Relaxed structures from a DFT study of N on O's site in amorphous In-Zn oxide (In:Zn = 1:3)

They can include metastable forms and reference structures, such as a clean host or a free molecule. Learned potentials proposed many of the starting structures, and made any amorphous part.

A periodic cell (In18NO80Zn54, charge +1), relaxed in r2SCAN:
153
Lattice="12.3963 0 0 0 12.3963 0 0 0 12.3963" pbc="T T T"
O 3.917 9.847 0.016
Zn 5.466 2.085 0.146
O 2.528 4.583 0.096
In 10.09 6.813 0.11
O 1.801 7.283 0.222
O 11.11 8.713 0.164
O 10.395 2.121 0.254
O 1.569 1.519 0.367
Zn 7.216 4.508 0.402
Zn 5.224 11.288 0.48
O 9.08 5.045 0.58
Zn 7.199 8.812 0.723
Zn 0.626 5.726 0.984
Zn 3.335 8.218 1.032
Zn 8.661 2.186 1.148
Zn 12.229 2.041 1.192
O 4.703 6.726 1.19
O 1.241 10.21 1.165
O 4.652 0.69 1.315
O 5.623 3.775 1.413
Zn 12.222 11.51 1.392
O 8.732 8.09 1.546
O 6.569 10.386 1.62
In 3.776 4.819 1.675
Zn 2.765 0.949 1.819
O 12.052 3.877 1.788
O 11.392 6.611 2.003
Zn 10.574 8.925 2.041
In 8.453 11.147 1.976
O 7.914 0.698 2.183
In 10.201 4.654 2.341
O 10.488 10.9 2.306
O 1.91 5.461 2.613
Zn 5.947 0.637 2.736
O 12.155 0.655 2.653
O 8.584 3.365 2.776
O 6.942 6.021 2.923
O 3.451 8.434 2.997
Zn 2.042 9.918 2.985
O 2.343 2.417 3.219
Zn 0.944 3.874 3.255
In 5.294 7.339 3.275
O 2.34 11.911 3.26
In 6.528 4.058 3.469
In 8.401 7.343 3.618
Zn 8.389 1.727 3.849
O 4.336 4.57 3.794
Zn 10.838 12.127 3.83
O 10.13 8.55 3.901
O 6.441 2.058 4.021
O 0.931 8.505 4.027
O 9.897 5.688 4.118
In 2.321 6.843 4.148
In 11.62 7.044 4.176
O 5.573 11.841 4.242
In 1.084 1.022 4.283
O 6.687 8.519 4.283
N 4.246 5.873 4.582
O 8.529 11.054 4.641
Zn 3.498 3.006 4.704
Zn 6.649 10.382 4.736
Zn 3.7 11.715 4.653
O 9.893 1.108 4.822
O 0.009 2.946 4.785
O 0.698 5.918 5.234
O 11.837 11.006 5.296
O 3.963 1.239 5.47
Zn 8.603 5.056 5.526
In 10.067 9.875 5.545
Zn 5.869 0.951 5.581
O 2.895 10.228 5.57
O 6.691 4.348 5.677
Zn 10.774 2.54 5.816
O 8.31 6.916 5.781
In 0.919 9.512 5.948
Zn 8.693 0.091 6.08
Zn 0.8 4.11 6.138
O 11.51 8.087 6.228
O 1.193 0.683 6.322
Zn 5.105 5.342 6.32
O 2.665 3.543 6.418
O 9.324 3.661 6.545
O 5.883 10.012 6.664
O 7.262 1.091 6.84
In 6.968 8.164 6.752
O 5.025 7.293 6.9
Zn 9.834 7.337 6.933
In 3.907 9.034 6.902
Zn 7.455 3.024 6.987
O 8.893 9.113 7.118
Zn 12.21 11.999 7.145
In 2.929 1.411 7.247
Zn 0.37 6.694 7.174
O 2.002 7.988 7.166
O 10.039 11.748 7.326
O 11.128 2.282 7.771
O 0.04 4.799 7.831
O 1.012 10.482 7.945
Zn 10.493 4.23 8.105
O 4.64 4.845 8.246
Zn 2.765 4.286 8.258
Zn 5.661 11.035 8.346
O 4.196 0.057 8.368
O 9.845 6.148 8.382
Zn 9.112 10.484 8.497
Zn 10.317 0.781 8.676
Zn 0.314 2.283 8.807
Zn 5.031 6.69 8.82
O 6.975 7.22 8.759
O 2.247 2.378 8.95
O 7.154 3.627 8.858
O 4.061 9.763 8.942
Zn 2.629 11.19 8.939
Zn 1.439 8.617 8.968
O 0.008 7.322 9.111
O 12.158 0.198 9.198
O 7.34 10.463 9.346
Zn 10.6 7.756 9.543
In 8.196 5.653 9.634
O 10.499 9.765 9.703
Zn 12.231 10.708 9.691
Zn 5.418 3.917 9.805
Zn 0.182 5.514 9.839
O 2.033 4.949 9.903
O 9.675 4.003 10.042
Zn 7.549 8.6 10.043
O 8.996 0.661 10.091
Zn 4.257 0.692 10.271
In 8.216 2.553 10.254
O 4.143 7.135 10.471
O 1.225 9.622 10.618
O 2.472 12.204 10.641
O 0.149 2.656 10.748
O 9.052 7.393 10.729
Zn 4.5 9.085 10.714
Zn 7.504 11.738 10.843
O 4.407 2.604 10.896
O 6.554 5.208 11.038
Zn 0.659 0.646 11.076
In 2.237 3.055 11.138
Zn 2.639 6.187 11.243
O 5.744 12.29 11.254
Zn 11.008 3.723 11.517
O 6.303 8.496 11.514
Zn 10.306 10.154 11.599
O 11.745 5.566 11.653
Zn 10.096 0.437 11.766
Zn 5.569 6.676 11.818
O 11.715 11.761 11.885
Zn 2.276 10.8 11.953
O 7.366 2.533 12.121
O 8.843 11.256 12.213
Zn 0.605 8.713 12.272

A periodic cell (In18NO80Zn54, charge +1), relaxed in HSE06:
153
Lattice="12.3963 0 0 0 12.3963 0 0 0 12.3963" pbc="T T T"
O 3.917 9.842 0.013
O 2.589 4.567 0.087
In 10.089 6.81 0.115
Zn 5.452 2.123 0.154
O 1.803 7.277 0.223
O 11.105 8.702 0.175
O 10.395 2.12 0.25
O 1.567 1.524 0.38
Zn 7.221 4.518 0.406
Zn 5.223 11.3 0.444
O 9.086 5.057 0.601
Zn 7.183 8.81 0.748
Zn 0.61 5.749 0.999
Zn 3.341 8.212 1.036
Zn 12.221 2.036 1.213
Zn 8.667 2.209 1.152
O 4.718 6.73 1.2
O 1.238 10.204 1.173
O 4.663 0.699 1.304
O 5.62 3.793 1.42
Zn 12.215 11.5 1.402
O 8.722 8.068 1.546
O 6.596 10.427 1.582
In 3.786 4.841 1.678
Zn 2.774 0.954 1.829
O 12.026 3.875 1.808
In 8.468 11.187 1.868
O 11.386 6.614 2.021
Zn 10.543 8.914 2.049
O 7.931 0.706 2.177
O 10.459 10.892 2.301
In 10.193 4.671 2.356
O 1.914 5.453 2.595
Zn 5.958 0.609 2.733
O 12.144 0.637 2.674
O 8.584 3.379 2.782
O 6.929 6.011 2.955
O 3.442 8.415 3.001
Zn 2.041 9.914 2.992
O 2.33 2.41 3.233
Zn 0.936 3.872 3.254
In 5.282 7.324 3.296
O 2.339 11.913 3.272
In 6.515 4.051 3.466
In 8.383 7.347 3.619
Zn 8.387 1.735 3.843
O 4.322 4.582 3.797
Zn 10.811 12.11 3.844
O 10.116 8.536 3.911
O 6.434 2.059 3.996
O 0.929 8.496 4.038
O 9.881 5.704 4.12
In 2.307 6.833 4.124
In 11.611 7.046 4.183
O 6.679 8.53 4.221
O 5.573 11.831 4.246
In 1.078 1.024 4.281
N 4.221 5.861 4.562
Zn 3.488 3.001 4.71
Zn 6.668 10.379 4.736
O 8.541 11.046 4.713
Zn 3.698 11.714 4.666
O 9.881 1.111 4.826
O 0.009 2.94 4.793
O 0.697 5.911 5.201
O 11.822 10.969 5.308
O 3.962 1.238 5.482
Zn 8.573 5.06 5.51
In 10.061 9.849 5.549
Zn 5.871 0.959 5.562
O 2.896 10.21 5.575
O 6.677 4.339 5.667
Zn 10.765 2.541 5.817
O 8.272 6.926 5.778
In 0.923 9.501 5.946
Zn 8.703 0.09 6.106
Zn 0.8 4.114 6.136
O 11.505 8.058 6.22
O 1.194 0.666 6.307
Zn 5.103 5.357 6.308
O 2.658 3.533 6.423
O 9.325 3.685 6.54
O 5.883 9.987 6.665
O 7.261 1.11 6.822
In 6.974 8.169 6.792
O 5.034 7.299 6.904
Zn 9.818 7.312 6.91
In 3.906 9.023 6.898
Zn 7.465 3.034 6.997
O 8.908 9.096 7.127
Zn 12.208 11.986 7.14
In 2.914 1.405 7.238
Zn 0.369 6.696 7.169
O 2 7.99 7.156
O 10.054 11.761 7.351
O 11.136 2.3 7.773
O 0.039 4.814 7.822
O 1.009 10.474 7.942
Zn 10.492 4.243 8.098
O 4.642 4.841 8.247
Zn 2.775 4.266 8.269
Zn 5.651 11.018 8.344
O 4.177 0.051 8.353
O 9.835 6.158 8.386
Zn 9.134 10.473 8.493
Zn 10.328 0.799 8.674
Zn 0.316 2.273 8.822
Zn 5.035 6.68 8.819
O 6.979 7.218 8.772
O 2.255 2.364 8.945
O 7.172 3.635 8.873
O 4.057 9.749 8.932
Zn 2.633 11.188 8.941
Zn 1.426 8.619 8.959
O 0.01 7.32 9.115
O 12.166 0.207 9.204
O 7.353 10.452 9.329
Zn 10.601 7.757 9.54
In 8.206 5.664 9.644
O 10.513 9.762 9.705
Zn 12.239 10.715 9.684
Zn 5.431 3.918 9.803
Zn 0.193 5.521 9.84
O 2.032 4.937 9.912
O 8.994 0.707 10.081
O 9.68 4.023 10.055
Zn 7.552 8.598 10.059
Zn 4.252 0.695 10.257
In 8.227 2.587 10.276
O 4.146 7.13 10.471
O 1.22 9.619 10.618
O 2.473 12.195 10.647
O 9.06 7.386 10.739
Zn 4.499 9.076 10.713
O 0.167 2.662 10.758
Zn 7.515 11.759 10.793
O 4.405 2.603 10.889
O 6.57 5.217 11.041
Zn 0.677 0.649 11.088
In 2.241 3.06 11.14
O 5.742 12.262 11.205
Zn 2.652 6.172 11.254
Zn 11.021 3.729 11.526
O 6.307 8.497 11.525
Zn 10.339 10.153 11.599
Zn 10.12 0.452 11.728
O 11.747 5.574 11.665
Zn 5.57 6.683 11.811
Zn 2.272 10.78 11.949
O 11.723 11.766 11.892
O 7.365 2.546 12.125
O 8.864 11.272 12.158
Zn 0.605 8.709 12.278

A periodic cell (In18NO80Zn54, net moment 1 μB), relaxed in r2SCAN:
153
Lattice="12.3963 0 0 0 12.3963 0 0 0 12.3963" pbc="T T T"
Zn 5.487 2.101 0.135
O 2.571 4.566 0.136
In 10.11 6.812 0.116
O 10.413 2.114 0.247
O 1.791 7.278 0.212
O 11.114 8.718 0.174
O 1.568 1.509 0.362
Zn 7.269 4.48 0.355
Zn 5.207 11.295 0.472
O 9.118 5.027 0.554
Zn 7.176 8.784 0.748
Zn 0.64 5.731 1.009
Zn 3.343 8.209 0.999
Zn 8.67 2.184 1.13
O 1.221 10.233 1.132
Zn 12.239 2.045 1.204
O 4.699 6.717 1.211
O 4.658 0.699 1.319
O 5.706 3.777 1.295
Zn 12.198 11.517 1.377
O 8.73 8.072 1.541
O 6.563 10.39 1.593
In 3.81 4.773 1.74
Zn 2.764 0.953 1.833
O 12.054 3.883 1.791
In 8.446 11.143 1.927
O 11.382 6.619 2.014
Zn 10.568 8.909 2.053
O 7.933 0.692 2.164
In 10.201 4.653 2.349
O 10.47 10.884 2.293
O 12.111 0.644 2.647
O 1.894 5.486 2.642
Zn 5.962 0.647 2.738
O 8.591 3.36 2.753
O 3.414 8.507 2.919
Zn 2.03 9.94 2.941
O 6.905 6.023 2.977
O 2.253 2.363 3.217
Zn 0.952 3.884 3.266
In 5.253 7.363 3.308
O 2.317 11.904 3.265
In 6.479 4.026 3.448
O 4.406 4.248 3.645
In 8.372 7.345 3.621
Zn 8.433 1.726 3.832
Zn 10.799 12.104 3.828
O 10.103 8.553 3.912
O 6.518 2.018 4.047
O 0.873 8.545 4.013
O 9.87 5.687 4.121
In 2.269 6.919 4.139
In 11.587 7.048 4.193
O 5.565 11.831 4.225
In 1.031 1.004 4.287
O 6.699 8.553 4.251
Zn 3.692 11.698 4.644
Zn 3.509 2.963 4.665
Zn 6.663 10.395 4.742
O 8.545 11.072 4.671
O 9.908 1.109 4.84
O 12.381 2.966 4.789
N 4.15 6.363 4.853
O 0.658 5.938 5.251
O 11.831 11.015 5.293
O 3.957 1.203 5.468
Zn 8.544 5.061 5.512
Zn 5.868 0.935 5.58
In 10.066 9.874 5.565
O 2.899 10.222 5.59
O 6.653 4.359 5.691
Zn 10.76 2.573 5.812
O 8.3 6.929 5.795
In 0.917 9.526 5.944
Zn 8.688 0.11 6.095
Zn 0.817 4.123 6.126
O 11.496 8.109 6.242
O 1.173 0.687 6.324
Zn 5.047 5.357 6.269
O 2.661 3.52 6.412
O 9.306 3.68 6.539
O 5.888 10.02 6.656
In 6.98 8.178 6.794
O 7.249 1.088 6.864
Zn 9.828 7.332 6.937
In 3.908 8.995 6.89
Zn 7.422 3.03 6.966
O 5.074 7.32 7.043
O 8.9 9.115 7.145
Zn 12.201 12.002 7.146
In 2.919 1.415 7.235
Zn 0.37 6.695 7.18
O 1.981 8 7.174
O 10.041 11.745 7.33
O 11.125 2.297 7.769
O 0.062 4.787 7.847
O 0.999 10.494 7.943
Zn 10.5 4.24 8.091
O 4.642 4.827 8.24
Zn 2.772 4.272 8.26
Zn 5.647 11.026 8.338
O 4.191 0.057 8.357
O 9.871 6.149 8.386
Zn 9.108 10.495 8.513
Zn 10.331 0.789 8.662
Zn 0.316 2.318 8.804
O 7.16 3.624 8.843
O 7.027 7.211 8.793
Zn 5.08 6.645 8.88
O 4.051 9.758 8.938
Zn 2.631 11.19 8.922
O 2.249 2.371 8.952
Zn 1.439 8.624 8.969
O 0.019 7.315 9.118
O 12.162 0.214 9.198
O 7.332 10.45 9.351
Zn 10.616 7.76 9.543
In 8.225 5.647 9.642
O 10.505 9.767 9.701
Zn 12.231 10.724 9.692
Zn 5.428 3.902 9.793
O 2.053 4.936 9.923
Zn 0.204 5.51 9.851
O 9.69 3.997 10.035
O 9.004 0.636 10.063
Zn 7.568 8.594 10.072
In 8.235 2.534 10.202
Zn 4.251 0.694 10.256
O 4.161 7.111 10.506
O 1.217 9.625 10.611
O 2.466 12.208 10.624
O 0.158 2.674 10.748
O 9.081 7.393 10.739
Zn 4.513 9.065 10.699
Zn 7.492 11.741 10.835
O 4.413 2.595 10.882
O 6.572 5.208 11.014
Zn 0.659 0.661 11.067
In 2.25 3.056 11.155
O 5.732 12.285 11.242
Zn 2.665 6.157 11.279
Zn 11.01 3.73 11.529
O 6.306 8.472 11.526
Zn 10.314 10.15 11.597
Zn 10.096 0.444 11.744
O 11.764 5.567 11.662
Zn 5.581 6.642 11.861
Zn 2.274 10.807 11.935
O 11.709 11.764 11.865
O 7.409 2.479 12.068
O 8.845 11.258 12.186
Zn 0.608 8.716 12.267
O 3.915 9.852 12.38

A periodic cell (In18NO80Zn54, net moment 1 μB), relaxed in HSE06:
153
Lattice="12.3963 0 0 0 12.3963 0 0 0 12.3963" pbc="T T T"
Zn 5.472 2.141 0.144
O 2.62 4.543 0.135
In 10.111 6.811 0.126
O 10.418 2.111 0.238
O 1.788 7.27 0.214
O 11.116 8.709 0.193
O 1.564 1.513 0.372
Zn 7.274 4.49 0.376
Zn 5.196 11.323 0.407
O 9.126 5.035 0.579
Zn 7.133 8.794 0.836
Zn 0.62 5.754 1.029
Zn 3.345 8.204 0.997
Zn 8.685 2.21 1.138
O 1.217 10.233 1.134
Zn 12.231 2.039 1.226
O 4.703 6.709 1.223
O 4.669 0.709 1.304
O 5.701 3.791 1.307
Zn 12.193 11.513 1.387
O 8.728 8.044 1.521
O 6.588 10.486 1.519
Zn 2.773 0.958 1.841
O 12.023 3.878 1.814
In 3.811 4.779 1.752
In 8.469 11.196 1.795
O 11.373 6.612 2.036
Zn 10.53 8.91 2.06
O 7.957 0.704 2.163
O 10.438 10.886 2.286
In 10.19 4.673 2.376
O 1.894 5.481 2.633
Zn 5.978 0.594 2.733
O 12.1 0.626 2.672
O 8.599 3.37 2.764
O 3.389 8.485 2.914
Zn 2.032 9.938 2.937
O 6.897 5.991 3.017
O 2.241 2.36 3.223
Zn 0.939 3.885 3.267
In 5.239 7.335 3.304
O 2.32 11.905 3.276
In 6.454 4.009 3.451
In 8.351 7.354 3.599
O 4.393 4.259 3.652
Zn 8.427 1.734 3.832
Zn 10.772 12.084 3.849
O 10.09 8.543 3.92
O 6.701 8.627 3.943
O 6.508 2.01 4.019
O 0.869 8.543 4.026
O 9.845 5.719 4.135
In 2.254 6.918 4.116
In 11.579 7.054 4.195
O 5.574 11.813 4.242
In 1.029 1.008 4.282
Zn 3.502 2.959 4.666
Zn 6.686 10.361 4.729
Zn 3.696 11.693 4.656
O 9.892 1.106 4.849
O 12.38 2.961 4.797
O 8.555 11.046 4.771
N 4.129 6.39 4.861
O 0.656 5.933 5.218
O 11.815 10.974 5.31
O 3.955 1.203 5.474
Zn 8.488 5.093 5.499
Zn 5.872 0.939 5.561
In 10.064 9.837 5.582
O 2.913 10.2 5.602
O 6.636 4.344 5.692
Zn 10.743 2.58 5.806
O 8.207 6.981 5.777
In 0.93 9.52 5.941
Zn 8.694 0.1 6.127
Zn 0.814 4.125 6.124
O 11.485 8.07 6.23
O 1.174 0.666 6.305
Zn 5.058 5.374 6.269
O 2.652 3.51 6.417
O 9.304 3.723 6.522
O 5.908 9.97 6.646
O 7.248 1.107 6.851
Zn 9.804 7.284 6.879
In 3.915 8.964 6.882
Zn 7.442 3.04 6.981
In 7.01 8.191 6.956
O 5.1 7.317 7.065
Zn 12.197 11.989 7.14
In 2.903 1.409 7.219
Zn 0.369 6.693 7.166
O 1.981 8 7.162
O 8.944 9.083 7.191
O 10.058 11.756 7.361
O 11.127 2.321 7.766
O 0.059 4.8 7.838
O 1.001 10.485 7.937
Zn 10.495 4.257 8.079
O 4.174 0.046 8.33
Zn 2.78 4.248 8.271
O 4.641 4.819 8.251
Zn 5.637 11.004 8.328
O 9.837 6.158 8.374
Zn 9.141 10.489 8.526
Zn 10.341 0.812 8.655
Zn 0.315 2.316 8.813
O 2.255 2.353 8.944
O 7.181 3.633 8.864
Zn 5.062 6.625 8.897
O 7.014 7.21 8.87
O 4.063 9.738 8.922
Zn 2.644 11.179 8.915
Zn 1.419 8.621 8.956
O 0.016 7.307 9.111
O 12.169 0.227 9.199
O 7.348 10.421 9.335
Zn 10.611 7.761 9.518
In 8.237 5.653 9.671
O 10.533 9.763 9.708
Zn 12.247 10.736 9.684
Zn 5.444 3.9 9.797
O 2.053 4.924 9.934
Zn 0.216 5.518 9.854
O 9.001 0.688 10.045
O 9.697 4.02 10.051
Zn 7.584 8.596 10.15
Zn 4.241 0.704 10.226
In 8.247 2.572 10.236
O 4.16 7.107 10.523
O 1.214 9.618 10.606
O 2.468 12.197 10.619
O 9.104 7.383 10.749
Zn 4.521 9.056 10.702
O 0.175 2.681 10.753
Zn 7.504 11.764 10.774
O 4.407 2.594 10.877
O 6.589 5.209 11.031
Zn 0.681 0.665 11.071
In 2.251 3.06 11.159
O 5.73 12.261 11.163
Zn 2.675 6.136 11.299
Zn 11.025 3.739 11.544
O 6.308 8.471 11.578
Zn 10.361 10.148 11.598
Zn 10.128 0.463 11.693
O 11.767 5.577 11.675
Zn 5.585 6.645 11.864
Zn 2.268 10.79 11.924
O 11.724 11.771 11.869
O 7.409 2.489 12.08
O 8.878 11.279 12.109
Zn 0.61 8.713 12.27
O 3.911 9.851 12.371

A periodic cell (In18NO80Zn54, charge -1), relaxed in r2SCAN:
153
Lattice="12.3963 0 0 0 12.3963 0 0 0 12.3963" pbc="T T T"
Zn 5.522 2.055 0.106
O 2.578 4.506 0.133
O 10.449 2.091 0.193
In 10.135 6.822 0.171
O 1.798 7.245 0.198
O 11.171 8.725 0.233
O 1.581 1.472 0.342
Zn 5.144 11.363 0.337
Zn 7.291 4.445 0.41
O 9.135 5.02 0.596
Zn 3.37 8.181 0.94
Zn 0.649 5.698 0.991
Zn 8.747 2.214 1.137
O 1.24 10.262 1.083
Zn 12.26 2.022 1.184
O 4.666 0.702 1.309
O 5.711 3.721 1.312
O 4.681 6.638 1.256
Zn 6.95 8.857 1.258
Zn 12.229 11.54 1.359
O 8.764 8.083 1.502
O 6.566 10.747 1.507
In 3.808 4.689 1.748
In 8.533 11.221 1.666
Zn 2.789 0.951 1.827
O 12.043 3.846 1.793
O 11.4 6.562 2.037
Zn 10.536 8.955 2.073
O 8.043 0.714 2.159
O 10.478 10.921 2.264
In 10.216 4.655 2.402
O 1.901 5.448 2.611
Zn 6.044 0.446 2.685
O 12.109 0.64 2.652
O 8.629 3.346 2.791
O 3.374 8.527 2.82
Zn 2.041 9.947 2.885
O 6.913 5.947 3.066
O 2.265 2.374 3.2
Zn 0.937 3.88 3.272
In 5.205 7.253 3.307
O 2.328 11.905 3.262
O 6.72 8.71 3.391
In 6.462 3.949 3.452
In 8.382 7.348 3.554
O 4.41 4.316 3.692
Zn 8.44 1.697 3.849
Zn 10.795 12.081 3.844
O 10.108 8.571 3.926
O 6.515 1.939 3.991
O 0.871 8.557 3.997
In 2.277 6.909 4.06
O 9.845 5.732 4.165
In 11.605 7.069 4.181
In 1.046 1.007 4.27
O 5.596 11.752 4.254
Zn 6.701 10.241 4.634
Zn 3.714 11.656 4.635
Zn 3.533 2.968 4.657
O 12.361 2.955 4.776
O 8.527 10.981 4.818
O 9.898 1.066 4.874
N 4.104 6.853 5.041
O 0.673 5.906 5.194
O 11.84 10.992 5.303
O 3.964 1.193 5.429
Zn 5.879 0.893 5.546
Zn 8.433 5.146 5.505
In 10.088 9.841 5.638
O 2.95 10.207 5.632
O 6.594 4.369 5.697
O 8.147 7.065 5.745
Zn 10.713 2.598 5.775
In 0.972 9.518 5.933
Zn 8.647 0.064 6.125
Zn 0.814 4.11 6.11
Zn 5.066 5.521 6.192
O 11.504 8.051 6.223
O 1.173 0.685 6.303
O 2.651 3.501 6.396
In 3.98 8.565 6.398
O 9.276 3.744 6.488
O 5.941 9.823 6.502
O 7.244 1.125 6.843
Zn 9.826 7.231 6.813
Zn 7.405 3.06 6.972
O 1.991 7.956 7.148
Zn 12.22 11.98 7.126
In 2.931 1.385 7.201
Zn 0.406 6.674 7.15
In 7.097 8.191 7.206
O 5.267 7.221 7.295
O 9.038 9.029 7.29
O 10.03 11.702 7.342
O 11.112 2.326 7.733
O 0.061 4.779 7.829
O 1.016 10.473 7.914
Zn 10.489 4.258 8.056
Zn 2.8 4.242 8.246
Zn 5.544 10.817 8.185
O 4.646 4.781 8.294
O 9.829 6.144 8.341
O 4.208 12.391 8.27
Zn 10.334 0.798 8.586
Zn 9.136 10.482 8.586
Zn 0.317 2.322 8.764
Zn 2.718 11.074 8.837
O 2.259 2.341 8.922
O 7.191 3.641 8.859
Zn 1.533 8.584 8.94
Zn 5.085 6.555 9.048
O 4.111 9.666 8.964
O 7.06 7.235 9.107
O 0.053 7.303 9.092
O 12.157 0.212 9.156
O 7.319 10.333 9.335
Zn 10.641 7.763 9.465
Zn 12.294 10.707 9.634
In 8.286 5.643 9.741
O 10.578 9.757 9.697
Zn 5.453 3.874 9.812
O 2.068 4.92 9.915
Zn 0.23 5.52 9.851
O 8.999 0.652 9.978
O 9.729 3.999 10.043
Zn 4.262 0.68 10.148
In 8.255 2.546 10.214
Zn 7.632 8.601 10.406
O 2.489 12.176 10.537
O 1.242 9.584 10.578
O 0.182 2.65 10.715
O 4.225 7.087 10.659
Zn 4.612 9.044 10.717
Zn 7.478 11.741 10.71
O 9.204 7.386 10.771
O 4.421 2.562 10.865
Zn 0.705 0.637 11.012
In 2.271 3.024 11.124
O 6.61 5.174 11.08
O 5.771 12.387 11.175
Zn 2.698 6.104 11.3
Zn 11.058 3.724 11.529
Zn 10.156 0.46 11.607
Zn 10.429 10.127 11.584
O 11.794 5.553 11.673
O 6.358 8.49 11.838
O 11.748 11.773 11.84
Zn 2.288 10.795 11.867
Zn 5.684 6.634 11.971
O 8.912 11.264 11.998
O 7.453 2.465 12.086
Zn 0.649 8.706 12.257
O 3.925 9.863 12.348

A periodic cell (In18NO80Zn54, charge -1), relaxed in HSE06:
153
Lattice="12.3963 0 0 0 12.3963 0 0 0 12.3963" pbc="T T T"
Zn 5.512 2.078 0.11
O 2.629 4.493 0.13
O 10.45 2.093 0.195
In 10.133 6.82 0.169
O 1.799 7.244 0.194
O 11.162 8.716 0.228
Zn 5.166 11.368 0.339
O 1.58 1.482 0.355
Zn 7.294 4.454 0.403
O 9.14 5.031 0.608
Zn 3.368 8.179 0.949
Zn 0.637 5.727 1.007
Zn 8.748 2.232 1.137
O 1.234 10.254 1.09
Zn 12.256 2.025 1.204
O 4.675 0.709 1.309
O 5.714 3.741 1.315
O 4.695 6.645 1.266
Zn 6.966 8.856 1.257
Zn 12.223 11.53 1.364
O 8.763 8.058 1.51
O 6.598 10.745 1.502
In 8.543 11.255 1.631
Zn 2.795 0.956 1.836
O 12.027 3.849 1.813
In 3.817 4.709 1.753
O 11.396 6.571 2.044
Zn 10.515 8.945 2.072
O 8.051 0.724 2.154
O 10.459 10.912 2.26
In 10.212 4.67 2.402
O 1.909 5.453 2.602
Zn 6.048 0.451 2.689
O 12.109 0.625 2.668
O 8.63 3.363 2.787
O 3.366 8.518 2.825
Zn 2.042 9.947 2.89
O 6.903 5.946 3.1
O 2.255 2.373 3.212
Zn 0.934 3.888 3.274
In 5.203 7.257 3.311
O 2.328 11.909 3.271
In 6.446 3.95 3.446
O 6.715 8.7 3.391
In 8.374 7.344 3.556
O 4.404 4.301 3.683
Zn 8.443 1.717 3.837
O 10.099 8.554 3.93
Zn 10.789 12.067 3.851
O 6.516 1.95 3.977
O 0.868 8.546 4.01
In 2.271 6.907 4.051
O 9.84 5.74 4.154
In 11.601 7.067 4.184
In 1.046 1.014 4.267
O 5.595 11.753 4.252
Zn 6.704 10.245 4.63
Zn 3.711 11.661 4.647
Zn 3.522 2.965 4.663
O 12.366 2.949 4.787
O 8.535 10.966 4.835
O 9.892 1.066 4.866
N 4.093 6.846 5.021
O 0.671 5.9 5.164
O 11.825 10.957 5.314
O 3.963 1.192 5.444
Zn 5.88 0.906 5.531
Zn 8.42 5.135 5.48
In 10.082 9.816 5.629
O 2.949 10.185 5.616
O 6.59 4.358 5.692
O 8.134 7.057 5.743
Zn 10.715 2.586 5.782
In 0.976 9.512 5.93
Zn 8.661 0.057 6.126
Zn 0.814 4.114 6.113
Zn 5.073 5.527 6.181
O 11.491 8.026 6.216
O 1.176 0.665 6.287
O 2.646 3.492 6.405
In 3.971 8.544 6.363
O 9.283 3.755 6.483
O 5.931 9.803 6.498
O 7.252 1.131 6.819
Zn 9.807 7.218 6.806
Zn 7.419 3.063 6.979
Zn 0.397 6.679 7.143
O 1.985 7.959 7.13
Zn 12.219 11.967 7.122
In 2.915 1.381 7.196
In 7.089 8.183 7.192
O 5.257 7.229 7.285
O 9.028 9.022 7.271
O 10.037 11.711 7.354
O 11.116 2.333 7.741
O 0.056 4.796 7.82
O 1.016 10.465 7.911
Zn 10.489 4.265 8.05
Zn 5.523 10.797 8.179
Zn 2.811 4.223 8.261
O 4.646 4.784 8.308
O 9.822 6.152 8.348
O 4.189 12.393 8.264
Zn 10.338 0.801 8.59
Zn 9.148 10.465 8.57
Zn 0.316 2.303 8.783
O 2.261 2.329 8.919
O 7.203 3.635 8.871
Zn 1.52 8.588 8.927
Zn 2.716 11.079 8.854
Zn 5.087 6.559 9.039
O 4.105 9.674 8.99
O 7.065 7.233 9.086
O 0.053 7.306 9.096
O 12.162 0.214 9.158
O 7.333 10.333 9.328
Zn 10.639 7.761 9.467
Zn 12.296 10.71 9.633
In 8.289 5.654 9.741
O 10.581 9.754 9.698
Zn 5.464 3.87 9.812
Zn 0.24 5.529 9.85
O 2.065 4.909 9.927
O 9.001 0.689 9.982
Zn 4.261 0.675 10.148
O 9.727 4.016 10.052
In 8.267 2.571 10.232
Zn 7.626 8.597 10.392
O 1.24 9.586 10.578
O 2.486 12.174 10.554
O 0.197 2.652 10.727
O 4.227 7.086 10.657
Zn 4.608 9.044 10.736
Zn 7.488 11.754 10.683
O 9.201 7.379 10.776
O 4.417 2.559 10.861
Zn 0.717 0.64 11.03
In 2.275 3.03 11.131
O 6.625 5.189 11.077
O 5.774 12.371 11.162
Zn 2.712 6.092 11.312
Zn 11.065 3.729 11.532
Zn 10.168 0.468 11.597
Zn 10.437 10.129 11.582
O 11.793 5.56 11.68
O 6.366 8.494 11.834
O 11.751 11.776 11.844
Zn 2.29 10.775 11.869
Zn 5.682 6.647 11.962
O 8.922 11.275 11.982
O 7.453 2.48 12.086
Zn 0.643 8.705 12.257
O 3.931 9.867 12.366
